Relaxed surfaces of Ti8N7 (Fm-3m)

Miller indices refer to the conventional cell with roughly a = 8.5 Å. A slab's termination, or an adsorbate's site, needn't be the most stable one. Unless it was free, the lattice is the bulk crystal's, which may come from another functional.

A (100) slab (21 N and 24 Ti atoms), relaxed in r2SCAN with the first 23 atoms held:
45
Lattice="5.9767 0 0 0 5.9767 0 0 0 25.317" pbc="T T F"
N 1.494 1.494 6.096
N 4.483 1.494 6.096
N 1.494 4.483 6.096
N 4.483 4.483 6.096
Ti 0 0 6.245
Ti 2.988 0 6.287
Ti 0 2.988 6.287
Ti 2.988 2.988 6.253
N 2.988 0 8.28
Ti 1.517 1.517 8.275
Ti 4.46 1.517 8.275
N 0 2.988 8.28
N 2.988 2.988 8.275
Ti 1.517 4.46 8.275
Ti 4.46 4.46 8.275
Ti 2.988 2.988 10.326
Ti 0 0 10.429
Ti 2.988 0 10.378
N 1.494 1.494 10.378
N 4.483 1.494 10.378
Ti 0 2.988 10.378
N 1.494 4.483 10.378
N 4.483 4.483 10.378
N 0 0 12.472
N 2.988 0 12.472
Ti 1.464 1.464 12.501
Ti 4.513 1.464 12.501
N 0 2.988 12.472
Ti 1.464 4.513 12.501
Ti 4.513 4.513 12.501
Ti 0 0 14.542
Ti 2.988 0 14.578
N 1.497 1.497 14.618
N 4.48 1.497 14.618
Ti 0 2.988 14.578
Ti 2.988 2.988 14.609
N 1.497 4.48 14.618
N 4.48 4.48 14.618
Ti 1.55 1.55 16.608
Ti 4.427 1.55 16.608
Ti 1.55 4.427 16.608
Ti 4.427 4.427 16.608
N 2.988 2.988 16.717
N 2.988 0 16.813
N 0 2.988 16.813

A (100) slab (21 N and 24 Ti atoms), relaxed in r2SCAN with the first 22 atoms held:
45
Lattice="5.9767 0 0 0 5.9767 0 0 0 25.317" pbc="T T F"
N 2.988 0 6.001
N 0 2.988 6.001
N 2.988 2.988 6.096
Ti 1.55 1.55 6.206
Ti 4.427 1.55 6.206
Ti 1.55 4.427 6.206
Ti 4.427 4.427 6.206
Ti 2.988 0 8.232
N 1.497 1.497 8.199
N 4.48 1.497 8.199
Ti 0 2.988 8.232
Ti 2.988 2.988 8.205
N 1.497 4.48 8.199
N 4.48 4.48 8.199
Ti 0 0 8.265
N 0 0 10.326
N 2.988 0 10.326
Ti 1.458 1.458 10.326
Ti 4.519 1.458 10.326
N 0 2.988 10.326
Ti 1.458 4.519 10.326
Ti 4.519 4.519 10.326
Ti 0 0 12.368
N 1.491 1.491 12.433
N 4.485 1.491 12.433
N 1.491 4.485 12.433
N 4.485 4.485 12.433
Ti 2.988 0 12.46
Ti 0 2.988 12.46
Ti 2.988 2.988 12.499
N 2.988 0 14.542
Ti 1.515 1.515 14.543
Ti 4.461 1.515 14.543
N 0 2.988 14.542
N 2.988 2.988 14.546
Ti 1.515 4.461 14.543
Ti 4.461 4.461 14.543
Ti 2.988 0 16.531
Ti 0 2.988 16.531
Ti 0 0 16.576
Ti 2.988 2.988 16.565
N 1.494 1.494 16.725
N 4.483 1.494 16.725
N 1.494 4.483 16.725
N 4.483 4.483 16.725

A (100) slab with CO added as an adsorbate (1 C, 42 N, 1 O and 48 Ti atoms), relaxed in r2SCAN with the first 46 atoms held:
92
Lattice="5.9767 5.9767 0 -5.9767 5.9767 0 0 0 25.317" pbc="T T F"
N -1.494 1.494 6.096
N 1.494 1.494 6.096
N -4.483 4.483 6.096
N -1.494 4.483 6.096
N 1.494 4.483 6.096
N 4.483 4.483 6.096
N -1.494 7.47 6.096
N 1.494 7.47 6.096
Ti 0 0 6.245
Ti 0 5.977 6.245
Ti -2.988 2.988 6.253
Ti 0 2.988 6.287
Ti 2.988 2.988 6.253
Ti -2.988 5.977 6.287
Ti 2.988 5.977 6.287
Ti 0 8.965 6.287
Ti -1.517 1.517 8.275
Ti 1.517 1.517 8.275
N -2.988 2.988 8.275
N 0 2.988 8.28
N 2.988 2.988 8.275
Ti -4.46 4.46 8.275
Ti -1.517 4.46 8.275
Ti 1.517 4.46 8.275
Ti 4.46 4.46 8.275
N -2.988 5.977 8.28
N 2.988 5.977 8.28
Ti -1.517 7.493 8.275
Ti 1.517 7.493 8.275
N 0 8.965 8.28
Ti -2.988 2.988 10.326
Ti 2.988 2.988 10.326
Ti 0 0 10.429
N -1.494 1.494 10.378
N 1.494 1.494 10.378
Ti 0 2.988 10.378
N -4.483 4.483 10.378
N -1.494 4.483 10.378
N 1.494 4.483 10.378
N 4.483 4.483 10.378
Ti -2.988 5.977 10.378
Ti 0 5.977 10.429
Ti 2.988 5.977 10.378
N -1.494 7.471 10.378
N 1.494 7.471 10.378
Ti 0 8.965 10.378
N -0.001 0 12.486
Ti -1.454 1.453 12.513
Ti 1.454 1.458 12.502
N -0.002 2.984 12.468
Ti -1.467 4.507 12.494
Ti 1.465 4.507 12.501
Ti 4.522 4.524 12.513
N -2.992 5.977 12.473
N -0.003 5.977 12.47
N 2.99 5.977 12.468
Ti -1.467 7.447 12.494
Ti 1.465 7.446 12.501
N -0.002 8.969 12.468
Ti 1.454 10.496 12.502
Ti -0.007 5.977 14.533
N 1.49 1.491 14.638
Ti 0.005 3.007 14.573
Ti 2.978 2.982 14.611
N -4.487 4.486 14.638
N -1.498 4.472 14.605
N 1.489 4.475 14.611
N 4.478 4.49 14.611
Ti -5.952 5.977 14.635
Ti -2.962 5.977 14.582
Ti 2.941 5.977 14.571
N -1.498 7.482 14.605
N 1.489 7.478 14.611
N 4.478 7.463 14.611
Ti 0.005 8.947 14.573
Ti 2.978 8.972 14.611
Ti -1.563 4.396 16.594
Ti 1.54 4.395 16.603
Ti 4.423 4.483 16.591
Ti 4.423 7.471 16.591
Ti -1.562 7.557 16.594
Ti 1.541 7.558 16.603
N 2.961 2.975 16.729
Ti -4.485 4.499 16.674
N -2.84 5.977 16.719
Ti -4.485 7.455 16.674
N 2.96 8.979 16.73
N -0.018 3.025 16.799
N 2.883 5.977 16.773
N -0.018 8.928 16.799
C 5.874 5.977 16.938
O -5.132 5.977 17.959
